Relaxed structures from a DFT study of N on As's site next to a vacancy of As in GaAs (F-43m)

They can include metastable forms and reference structures, such as a clean host or a free molecule. Learned potentials proposed many of the starting structures, and made any amorphous part.

A periodic cell (As126Ga128N, charge +1), relaxed in DD-r2SCAN (8.6% exact exchange):
255
Lattice="-11.3152 11.3152 11.3152 11.3152 -11.3152 11.3152 11.3152 11.3152 -11.3152" pbc="T T T"
Ga 8.496 11.319 -8.492
As 12.734 7.077 -7.072
As 9.886 9.884 -7.073
As 7.083 12.735 -7.076
Ga 8.465 8.463 -5.652
Ga 5.664 11.326 -5.663
Ga 11.311 11.302 -5.654
As 12.734 4.25 -4.238
As 9.903 7.07 -4.249
As 7.074 9.903 -4.25
As 4.245 12.731 -4.243
As 4.259 18.352 -4.231
Ga 8.453 5.664 -2.872
Ga 5.668 8.458 -2.868
Ga 5.677 2.849 -2.843
Ga 2.85 5.688 -2.841
Ga 14.147 5.667 -2.817
Ga 11.317 8.482 -2.824
Ga 2.829 11.323 -2.824
Ga 8.494 11.311 -2.828
Ga 5.659 14.147 -2.829
Ga 2.825 16.958 -2.825
As 9.875 4.236 -1.453
As 4.243 4.247 -1.43
As 15.567 4.241 -1.417
As 7.065 7.065 -1.427
As 12.73 7.084 -1.395
As 4.245 9.878 -1.442
As 9.899 9.894 -1.41
As 1.409 12.731 -1.406
As 7.07 12.721 -1.417
As 4.243 15.552 -1.408
Ga 2.831 2.836 -0.008
Ga 8.482 2.829 -0.011
Ga 14.151 2.827 -0.003
Ga 11.302 5.639 -0.026
Ga 5.655 5.656 -0.002
Ga 2.831 8.486 -0.005
Ga 8.484 8.472 -0.005
Ga -0.009 11.321 0.009
Ga 5.654 11.298 -0.01
Ga 11.338 11.285 0
Ga 2.828 14.141 0.007
Ga 8.467 14.16 -0.014
As 12.743 -1.409 1.418
As 4.237 1.413 1.407
As 9.899 1.412 1.407
As 15.583 1.412 1.392
As 1.413 4.245 1.407
As 7.062 4.231 1.409
As 12.724 4.237 1.404
As 9.88 7.03 1.393
As 4.24 7.069 1.412
As 15.553 7.067 1.423
As 1.411 9.9 1.412
As 7.068 9.888 1.408
As -1.424 12.74 1.427
As 4.244 12.717 1.411
As 9.875 12.689 1.397
As 1.414 15.566 1.41
As 7.063 15.563 1.417
As 12.712 9.915 1.477
Ga 5.649 -2.818 2.82
Ga 16.985 -2.815 2.815
Ga 2.822 0.001 2.825
Ga 8.496 -0.01 2.826
Ga 14.161 0.011 2.826
Ga -0.001 2.831 2.825
Ga 5.654 2.819 2.829
Ga 11.311 2.827 2.825
Ga 16.987 2.829 2.815
Ga 8.475 5.638 2.83
Ga 2.823 5.659 2.829
Ga 14.134 5.65 2.832
Ga 11.282 8.442 2.795
Ga -0.018 8.497 2.824
Ga 5.657 8.478 2.832
Ga 2.829 11.309 2.832
Ga 5.651 14.14 2.831
Ga 0.002 14.152 2.833
Ga 2.829 16.983 2.821
Ga 0.001 19.802 2.824
Ga 8.47 11.281 2.852
As 4.24 -1.409 4.245
As 9.924 -1.432 4.244
As 15.569 -1.407 4.24
As 1.406 1.411 4.244
As 7.076 1.405 4.244
As 12.727 1.415 4.243
As -1.416 4.25 4.24
As 4.242 4.242 4.244
As 9.895 4.233 4.248
As 15.564 4.235 4.238
As 1.404 7.079 4.241
As 7.082 7.073 4.244
As 12.728 7.07 4.242
As -1.444 9.926 4.237
As 4.242 9.892 4.247
As 9.939 9.897 4.219
As 1.416 12.73 4.245
As 7.07 12.726 4.242
As -1.417 15.563 4.242
As 4.242 15.564 4.245
As 7.063 -4.228 4.252
Ga 11.344 -5.597 5.642
Ga 5.66 -5.657 5.667
Ga 2.834 -2.828 5.664
Ga 8.485 -2.814 5.664
Ga 14.151 -2.804 5.671
Ga 5.653 0.004 5.663
Ga 11.303 0.009 5.669
Ga -2.817 2.828 5.66
Ga 2.827 2.825 5.661
Ga 8.478 2.824 5.668
Ga 14.141 2.83 5.661
Ga -5.643 5.642 5.659
Ga 0.001 5.658 5.659
Ga 5.661 5.656 5.663
Ga 11.319 5.651 5.651
Ga -2.832 8.487 5.652
Ga 2.828 8.476 5.664
Ga 8.51 8.493 5.655
Ga 14.175 8.452 5.68
Ga 0 11.309 5.654
Ga 5.656 11.309 5.659
Ga -2.829 14.14 5.657
Ga 2.831 14.141 5.665
Ga 8.507 14.103 5.669
Ga 0.005 16.971 5.652
As 15.573 -4.287 6.996
As -4.296 15.571 6.994
As 4.251 -4.229 7.093
As 9.902 -4.236 7.072
As 1.418 -1.415 7.082
As 7.063 -1.405 7.09
As 12.726 -1.402 7.078
As -1.406 1.413 7.079
As 4.24 1.416 7.083
As 9.872 1.41 7.101
As -4.222 4.238 7.085
As 1.417 4.244 7.078
As 7.064 4.236 7.087
As 12.715 4.233 7.083
As -1.411 7.074 7.074
As 4.246 7.064 7.084
As 9.905 7.065 7.067
As -4.248 9.903 7.064
As 1.415 9.893 7.078
As 7.089 9.903 7.06
As -1.412 12.727 7.065
As 4.245 12.718 7.082
Ga 11.322 8.51 8.443
Ga 8.587 11.325 8.38
Ga 8.491 -5.662 8.482
Ga 5.651 -2.801 8.526
Ga 11.307 -2.813 8.489
Ga 2.83 0.002 8.503
Ga 8.442 0.011 8.538
Ga 0.01 2.828 8.497
Ga 5.644 2.829 8.514
Ga 11.289 2.828 8.51
Ga 2.838 5.638 8.507
Ga -2.811 5.662 8.503
Ga 8.486 5.654 8.491
Ga -5.658 8.484 8.477
Ga 0.002 8.48 8.497
Ga 5.669 8.487 8.488
Ga -2.827 11.313 8.475
Ga 2.832 11.296 8.503
Ga 0.002 14.139 8.478
Ga 5.669 14.139 8.482
As 9.951 -7.093 9.83
As -7.08 9.938 9.845
As 7.134 12.718 9.835
As 7.075 -4.241 9.905
As 12.726 -4.24 9.888
As 9.887 -1.407 9.915
As 1.417 1.417 9.922
As -1.38 4.248 9.937
As 4.233 4.226 9.949
As 9.862 4.236 9.939
As -4.239 7.077 9.903
As 1.43 7.062 9.922
As 7.074 7.07 9.904
As 12.727 7.086 9.874
As -1.413 9.903 9.899
As 4.25 9.871 9.927
As 9.918 9.909 9.872
As -4.247 12.728 9.884
As 1.418 12.728 9.899
As 4.232 -1.373 9.966
As 6.998 1.413 9.985
Ga 8.516 -8.49 11.272
Ga 5.66 -5.657 11.317
Ga 11.315 -5.667 11.294
Ga 8.467 -2.815 11.327
Ga -5.665 5.667 11.31
Ga 5.668 5.659 11.332
Ga 11.313 5.665 11.303
Ga -8.491 8.51 11.28
Ga -2.829 8.495 11.312
Ga 8.496 8.494 11.297
Ga -5.669 11.319 11.298
Ga 0.003 11.316 11.312
Ga 5.695 11.319 11.278
Ga 2.822 -2.808 11.357
Ga 2.832 2.787 11.378
Ga 8.424 2.829 11.377
Ga 0.034 5.672 11.371
Ga 2.838 8.445 11.371
Ga 5.55 0.064 11.488
As 9.91 -9.898 12.715
As 7.093 -7.078 12.705
As 9.895 -4.244 12.717
As -7.079 7.091 12.712
As -1.408 7.083 12.744
As 9.902 7.076 12.719
As -9.902 9.905 12.718
As -4.248 9.907 12.721
As 7.087 9.909 12.715
As 7.043 -1.398 12.761
As 6.983 4.241 12.82
As 1.528 4.256 12.844
As 4.258 7.003 12.81
As 4.047 1.454 13.027
Ga -0.215 3.026 13.942
Ga 8.479 -5.651 14.137
Ga -2.852 5.683 14.135
Ga 8.486 5.658 14.131
Ga 0.048 8.467 14.142
Ga 5.614 -2.806 14.158
Ga 8.438 0.052 14.15
Ga 5.429 3.042 14.372
Ga 3.074 5.496 14.404
Ga 2.437 0.064 14.522
As 7.041 7.044 15.534
As 7.055 -4.233 15.556
As 4.182 -1.387 15.577
As 7.001 1.5 15.559
As -1.428 4.273 15.595
N 4.302 4.32 15.59
As 1.504 7.04 15.558
Ga 0.347 0.042 16.576
Ga 5.537 5.54 16.772
Ga 5.672 -0.007 16.939
Ga 3.334 3.333 16.976
As -1.233 1.351 18.184
As 1.424 -1.392 18.307
As 4.257 1.481 18.286
As 1.486 4.263 18.282
As -4.226 4.231 18.379
Ga 2.799 0.037 19.727
Ga 0.048 2.78 19.7
As 1.427 1.425 21.192
Ga 0.007 0.004 22.611

A periodic cell (As126Ga128N, charge -1), relaxed in DD-r2SCAN (8.6% exact exchange):
255
Lattice="-11.3152 11.3152 11.3152 11.3152 -11.3152 11.3152 11.3152 11.3152 -11.3152" pbc="T T T"
Ga 8.53 11.35 -8.517
As 12.716 7.079 -7.072
As 9.895 9.909 -7.078
As 7.095 12.745 -7.084
Ga 8.452 8.49 -5.673
Ga 14.136 8.49 -5.653
Ga 5.663 16.961 -5.638
As 9.833 7.038 -4.267
As 7.065 9.922 -4.251
As 12.714 9.893 -4.228
As 4.244 12.747 -4.236
As 4.242 18.372 -4.233
Ga 8.292 5.589 -2.976
Ga 5.638 8.482 -2.876
Ga 16.981 2.844 -2.845
Ga 14.134 5.648 -2.846
Ga 11.272 8.456 -2.843
Ga 2.817 11.346 -2.808
Ga 8.485 11.321 -2.827
Ga 5.67 14.148 -2.811
Ga 2.825 16.963 -2.82
As 4.246 4.15 -1.542
As 9.804 4.246 -1.511
As 7.035 7.054 -1.461
As 12.716 1.425 -1.427
As 15.56 4.253 -1.419
As 12.706 7.051 -1.436
As 4.24 9.904 -1.43
As 9.891 9.894 -1.418
As 1.389 12.743 -1.381
As 7.094 12.74 -1.392
As 4.243 15.555 -1.397
As 1.41 18.382 -1.411
Ga 8.415 2.823 -0.084
Ga 5.634 5.592 -0.086
Ga 11.251 5.638 -0.059
Ga 11.309 0.01 -0.001
Ga 16.981 0.034 -0.019
Ga 2.841 2.832 -0.045
Ga 14.135 2.837 -0.013
Ga 2.827 8.476 -0.023
Ga 8.465 8.463 -0.03
Ga 14.131 8.455 -0.009
Ga 5.66 11.313 -0.004
Ga 11.315 11.304 0.008
Ga 2.818 14.151 0.022
Ga 5.667 16.96 0.024
As 12.73 -1.39 1.42
As 18.422 -1.353 1.382
As -1.351 1.427 1.361
As 4.241 1.404 1.388
As 9.855 1.429 1.369
As 15.557 1.433 1.407
As 1.434 4.242 1.391
As 7.043 4.224 1.384
As 12.693 4.248 1.38
As 4.249 7.039 1.368
As 9.868 7.045 1.392
As -1.403 7.06 1.404
As 12.7 9.84 1.4
As 1.408 9.892 1.409
As 7.08 9.896 1.404
As 4.243 12.726 1.419
As 1.396 15.564 1.429
Ga 5.664 -2.826 2.824
Ga 11.344 -2.824 2.842
Ga 17.013 -2.756 2.787
Ga 2.833 -0.001 2.818
Ga 8.483 0.003 2.821
Ga 14.147 0.021 2.835
Ga 0.023 2.837 2.815
Ga 5.643 2.813 2.817
Ga 11.281 2.834 2.802
Ga 16.987 2.838 2.818
Ga 8.457 5.636 2.81
Ga 14.128 5.648 2.815
Ga -2.82 5.655 2.825
Ga 2.838 5.653 2.816
Ga 11.289 8.444 2.82
Ga 0 8.476 2.831
Ga 5.658 8.466 2.803
Ga 2.823 11.307 2.828
Ga 8.511 11.314 2.826
Ga -0.03 14.146 2.847
Ga 5.665 14.138 2.837
Ga 2.822 16.993 2.818
Ga -0.017 19.8 2.817
Ga -2.879 11.291 2.883
As 7.086 -4.241 4.242
As 18.343 -4.213 4.217
As 4.243 -1.416 4.244
As 9.909 -1.404 4.244
As 15.558 -1.392 4.241
As 1.419 1.412 4.242
As 7.065 1.413 4.245
As 12.707 1.435 4.233
As -1.4 4.243 4.241
As 4.242 4.236 4.243
As 9.88 4.241 4.24
As 15.555 4.24 4.243
As 1.423 7.065 4.243
As 7.063 7.059 4.239
As 12.72 7.051 4.243
As 4.246 9.886 4.232
As 9.9 9.876 4.241
As 1.404 12.724 4.242
As 7.084 12.72 4.245
As -1.461 15.559 4.241
As 4.242 15.57 4.234
As 12.778 -4.214 4.259
As -4.245 7.058 4.251
As -1.42 9.883 4.257
As -4.309 12.649 4.358
Ga 16.972 0.022 5.644
Ga 11.336 11.285 5.646
Ga 2.823 14.147 5.645
Ga -0.033 16.967 5.64
Ga 5.665 -5.652 5.654
Ga 8.523 -2.847 5.662
Ga 14.11 -2.765 5.694
Ga 0 0 5.662
Ga 5.661 -0.009 5.667
Ga 11.293 0.033 5.667
Ga -2.813 2.834 5.666
Ga 2.829 2.825 5.667
Ga 8.463 2.838 5.668
Ga 14.124 2.836 5.667
Ga 11.301 5.65 5.665
Ga 0.004 5.66 5.668
Ga 5.65 5.654 5.666
Ga -2.859 8.494 5.669
Ga 2.828 8.486 5.663
Ga 8.483 8.473 5.66
Ga 14.142 8.472 5.65
Ga -0.022 11.323 5.666
Ga 5.663 11.303 5.655
Ga -2.912 14.161 5.651
Ga -5.808 11.425 5.913
As -4.56 15.548 6.821
As 9.969 -4.283 7.05
As 15.53 -4.233 7.019
As 4.243 -4.24 7.074
As 7.088 -1.426 7.08
As 12.704 -1.358 7.096
As -1.4 1.423 7.089
As 4.244 1.408 7.088
As 9.872 1.431 7.094
As -4.214 4.244 7.101
As 1.422 4.245 7.091
As 12.698 4.235 7.102
As 7.066 4.255 7.095
As -1.419 7.078 7.086
As 4.242 7.072 7.086
As 9.922 7.09 7.088
As -4.286 9.895 7.11
As 1.407 9.903 7.077
As 7.076 9.892 7.081
N -6.999 12.624 7.053
As -1.459 12.74 7.061
As 4.245 12.734 7.061
As 1.396 15.555 7.055
Ga -8.227 11.512 8.226
Ga -5.873 13.908 8.18
Ga 14.143 -5.692 8.416
Ga 8.523 -5.662 8.467
Ga 5.661 -2.827 8.498
Ga 11.318 -2.828 8.486
Ga 2.823 -0.001 8.515
Ga 8.47 0.007 8.516
Ga 0.02 2.828 8.522
Ga 5.645 2.836 8.519
Ga 11.263 2.838 8.541
Ga -2.779 5.644 8.537
Ga 2.844 5.65 8.518
Ga 8.491 5.673 8.516
Ga -5.646 8.45 8.519
Ga 0.009 8.476 8.505
Ga 5.661 8.477 8.512
Ga 11.373 8.529 8.48
Ga -2.837 11.297 8.493
Ga 2.827 11.322 8.483
Ga 8.507 11.326 8.471
Ga -0.031 14.139 8.465
As 9.978 -7.089 9.827
As -7.067 9.951 9.818
As -4.332 12.731 9.786
As 7.089 -4.254 9.891
As 12.747 -4.262 9.864
As 4.241 -1.416 9.929
As 9.894 -1.419 9.911
As 7.047 1.418 9.945
As -4.224 7.046 9.93
As 1.433 7.07 9.932
As 7.064 7.056 9.942
As -1.41 9.896 9.908
As 4.246 9.915 9.906
As 9.92 9.909 9.884
As 7.088 12.749 9.877
As 1.434 1.427 9.951
As 4.247 4.243 9.951
As 9.824 4.231 9.984
As -1.334 4.254 9.983
Ga 8.538 -8.476 11.267
Ga 11.331 -5.662 11.287
Ga 5.666 -5.649 11.32
Ga 8.482 -2.837 11.323
Ga 11.28 0.006 11.345
Ga 11.29 5.663 11.328
Ga -8.483 8.525 11.266
Ga -2.808 8.473 11.331
Ga 2.835 8.501 11.338
Ga 8.499 8.497 11.309
Ga -5.653 11.306 11.278
Ga 5.641 0.011 11.376
Ga -2.783 2.826 11.351
Ga 2.839 2.847 11.411
Ga 5.666 5.633 11.41
Ga 8.349 2.849 11.461
Ga 0.131 5.642 11.451
As 7.101 -7.075 12.705
As 7.062 -1.434 12.749
As -7.073 7.097 12.707
As 9.866 7.059 12.743
As -9.899 9.902 12.713
As -4.24 9.903 12.718
As 4.246 -4.234 12.751
As -1.347 1.431 12.776
As 4.207 1.393 12.822
As 9.846 1.409 12.779
As -4.222 4.236 12.752
As -1.383 7.068 12.755
As 4.269 7.119 12.755
As 6.842 4.147 12.975
As 1.639 4.323 12.957
Ga 2.769 -0.073 14.142
Ga 8.4 5.639 14.138
Ga 5.646 -2.802 14.203
Ga 0.129 2.842 14.202
Ga -2.794 5.649 14.167
Ga 3.255 5.729 14.538
Ga 5.228 2.702 14.686
As 4.237 -1.368 15.635
As 1.494 1.368 15.627
As -1.365 4.233 15.569
Ga 5.228 5.697 16.521
Ga 3.41 2.479 16.871
Ga -2.8 2.823 16.965
Ga 0.129 5.597 16.963
As 1.678 4.102 18.202
As 1.501 -1.359 18.38
As -1.379 1.409 18.369
As -4.226 4.247 18.371
Ga 0.134 2.838 19.686
As 1.531 1.405 21.096
Ga 0.075 0.01 22.55

A periodic cell (As126Ga128N, charge +3), relaxed in r2SCAN:
255
Lattice="-11.3358 11.3358 11.3358 11.3358 -11.3358 11.3358 11.3358 11.3358 -11.3358" pbc="T T T"
Ga 11.332 11.333 -11.326
Ga 11.338 8.506 -8.498
Ga 8.505 11.339 -8.498
As 12.757 7.093 -7.085
As 9.904 9.905 -7.084
As 7.092 12.758 -7.085
Ga 11.346 5.671 -5.671
Ga 8.484 8.485 -5.658
Ga 5.671 11.346 -5.671
Ga 11.328 11.328 -5.668
As 12.756 4.252 -4.251
As 9.922 7.085 -4.257
As 7.085 9.922 -4.257
As 4.252 12.756 -4.251
Ga 8.477 5.682 -2.867
Ga 5.682 8.478 -2.867
Ga 11.343 2.836 -2.832
Ga 5.699 2.861 -2.835
Ga 2.86 5.7 -2.835
Ga 14.178 5.664 -2.84
Ga 11.338 8.504 -2.841
Ga 2.835 11.343 -2.832
Ga 8.504 11.339 -2.841
Ga 5.664 14.178 -2.84
As 1.429 1.43 -1.401
As 12.753 1.415 -1.413
As 18.411 1.424 -1.41
As 4.257 4.257 -1.427
As 9.896 4.252 -1.445
As 15.587 4.25 -1.417
As 7.084 7.084 -1.422
As 12.745 7.076 -1.427
As 4.252 9.897 -1.445
As 9.916 9.917 -1.42
As 7.075 12.746 -1.427
As 1.414 12.754 -1.413
As 4.25 15.588 -1.417
As 1.424 18.412 -1.41
Ga 5.666 0.011 -0.007
Ga 11.339 0 0.003
Ga 16.997 -0.006 0.009
Ga 8.503 2.839 -0.005
Ga 14.172 2.829 -0.002
Ga 2.854 2.854 0.015
Ga 0.01 5.667 -0.007
Ga 5.672 5.673 0.003
Ga 11.325 5.656 -0.016
Ga 2.838 8.504 -0.005
Ga 8.501 8.502 -0.003
Ga 14.192 8.467 -0.03
Ga 0 11.34 0.003
Ga 5.656 11.325 -0.016
Ga 2.829 14.173 -0.002
Ga 8.466 14.192 -0.03
Ga -0.006 16.997 0.009
As 1.42 -1.411 1.416
As 7.085 -1.412 1.41
As 12.763 -1.413 1.426
As 18.426 -1.409 1.417
As -1.411 1.42 1.416
As 4.256 1.419 1.418
As 9.918 1.416 1.412
As 15.588 1.42 1.42
As 7.083 4.248 1.414
As 12.744 4.244 1.406
As 1.419 4.256 1.418
As -1.412 7.085 1.41
As 4.247 7.084 1.414
As 9.911 7.074 1.408
As 15.595 7.072 1.415
As 1.415 9.919 1.412
As 7.073 9.911 1.408
As 12.717 9.891 1.396
As 4.243 12.745 1.406
As 9.891 12.718 1.396
As -1.414 12.764 1.426
As 1.42 15.589 1.42
As 7.071 15.596 1.415
As -1.41 18.426 1.417
Ga 5.658 -2.818 2.824
Ga 17.013 -2.82 2.832
Ga 2.834 0.006 2.835
Ga 8.516 -0.011 2.83
Ga 14.176 0.007 2.844
Ga 0.005 2.835 2.835
Ga 5.674 2.831 2.839
Ga 11.333 2.83 2.832
Ga 17.018 2.831 2.825
Ga 14.181 5.639 2.819
Ga -2.819 5.659 2.824
Ga 2.83 5.675 2.839
Ga 8.499 5.656 2.837
Ga 11.346 8.437 2.843
Ga -0.011 8.517 2.83
Ga 5.655 8.499 2.837
Ga 2.829 11.334 2.832
Ga 8.437 11.346 2.843
Ga 0.006 14.177 2.844
Ga 5.638 14.181 2.819
Ga -2.82 17.014 2.832
Ga 2.831 17.019 2.825
As 9.947 -1.437 4.248
As 7.095 1.407 4.249
As 4.244 4.245 4.249
As 1.407 7.095 4.249
As 7.064 7.065 4.244
As -1.437 9.948 4.248
As 9.872 9.872 4.203
As 7.069 -4.231 4.259
As 4.25 -1.41 4.252
As 15.594 -1.411 4.254
As 1.411 1.411 4.252
As 12.75 1.42 4.253
As 9.912 4.24 4.252
As 15.596 4.242 4.252
As -1.411 4.251 4.252
As 12.753 7.041 4.251
As -4.231 7.07 4.259
As 4.24 9.912 4.252
As 1.419 12.75 4.253
As 7.04 12.754 4.252
As -1.411 15.595 4.254
As 4.241 15.596 4.252
Ga 5.657 -5.658 5.67
Ga 11.366 -5.599 5.656
Ga 2.838 -2.83 5.667
Ga 8.506 -2.821 5.665
Ga 14.179 -2.811 5.684
Ga 5.672 0.002 5.666
Ga 11.334 0.005 5.671
Ga -2.83 2.839 5.667
Ga 2.828 2.829 5.667
Ga 8.495 2.827 5.674
Ga 14.165 2.832 5.672
Ga 11.322 5.639 5.682
Ga -5.659 5.657 5.67
Ga 0.002 5.672 5.666
Ga 5.652 5.653 5.679
Ga 14.164 8.443 5.651
Ga -2.822 8.506 5.665
Ga 2.826 8.495 5.674
Ga 8.453 8.453 5.693
Ga 0.004 11.334 5.671
Ga 5.638 11.322 5.682
Ga -5.6 11.366 5.656
Ga -2.812 14.18 5.684
Ga 2.832 14.166 5.672
Ga 8.443 14.165 5.651
Ga 11.02 11.021 5.951
As 15.602 -4.294 7.017
As -4.294 15.603 7.017
As 7.076 -7.078 7.088
As 4.253 -4.235 7.098
As 9.921 -4.241 7.084
As 1.418 -1.416 7.084
As 7.087 -1.409 7.09
As 12.753 -1.406 7.088
As -1.417 1.419 7.084
As 4.254 1.419 7.083
As 9.911 1.417 7.094
As 7.079 4.246 7.091
As 12.741 4.24 7.1
As -4.236 4.253 7.098
As 1.419 4.255 7.083
As -7.078 7.077 7.088
As -1.41 7.087 7.09
As 4.245 7.08 7.091
As 9.912 7.07 7.093
As -4.242 9.922 7.084
As 1.417 9.912 7.094
As 7.07 9.913 7.093
As 4.239 12.742 7.1
As -1.407 12.754 7.088
Ga 8.511 -5.666 8.494
Ga 5.678 -2.82 8.515
Ga 11.339 -2.821 8.501
Ga 2.846 -0.005 8.49
Ga 8.498 0.002 8.513
Ga -0.005 2.847 8.49
Ga 5.656 2.837 8.509
Ga 11.314 2.83 8.527
Ga -2.821 5.679 8.515
Ga 2.836 5.657 8.509
Ga 8.489 5.653 8.52
Ga 14.166 5.659 8.5
Ga -5.667 8.511 8.494
Ga 0.001 8.499 8.513
Ga 5.653 8.49 8.52
Ga 11.317 8.468 8.534
Ga -2.821 11.34 8.501
Ga 2.829 11.314 8.527
Ga 8.468 11.317 8.534
Ga 5.658 14.166 8.5
As 9.959 -7.087 9.874
As 7.094 -4.25 9.918
As 12.752 -4.248 9.909
As 4.257 -1.386 9.95
As 9.919 -1.412 9.923
As 1.423 1.424 9.898
As 7.077 1.434 9.936
As -1.387 4.258 9.95
As 4.252 4.252 9.941
As -4.25 7.094 9.918
As 1.433 7.078 9.936
As 7.082 7.082 9.928
As -1.412 9.92 9.923
As 9.918 9.918 9.925
As -7.087 9.959 9.874
As -4.248 12.753 9.909
As 9.886 4.245 9.957
As 4.244 9.887 9.957
Ga 8.53 -8.504 11.315
Ga 5.683 -5.679 11.325
Ga 8.511 -2.833 11.332
Ga 0.012 0.013 11.288
Ga 2.819 2.82 11.323
Ga -5.68 5.684 11.325
Ga -8.505 8.531 11.315
Ga -2.834 8.511 11.332
Ga 8.496 8.496 11.346
Ga 5.688 0.033 11.377
Ga 8.458 2.834 11.399
Ga 0.033 5.689 11.377
Ga 5.674 5.675 11.355
Ga 2.833 8.459 11.399
As 7.105 -7.089 12.737
As -7.09 7.106 12.737
As 7.09 -1.41 12.766
As 7.018 4.268 12.835
As 4.267 7.019 12.835
As -1.411 7.091 12.766
As 4.264 1.551 12.856
As 1.55 4.265 12.856
Ga 3.125 -0.282 13.893
Ga -0.283 3.125 13.893
Ga 5.705 -2.873 14.157
Ga 8.479 0.047 14.166
Ga -2.874 5.705 14.157
Ga 0.046 8.48 14.166
Ga 5.517 3.093 14.435
Ga 3.093 5.518 14.435
As 4.289 -1.444 15.631
As 7.049 1.51 15.587
As -1.445 4.29 15.631
N 4.333 4.334 15.621
As 1.509 7.049 15.587
As 7.063 7.064 15.566
Ga 5.572 5.572 16.821
Ga 3.378 3.378 17.035
As 4.269 1.485 18.32
As 1.485 4.269 18.32
As 1.454 -1.441 18.433
As -1.442 1.454 18.433
Ga 2.823 0.078 19.813
Ga 0.078 2.824 19.813
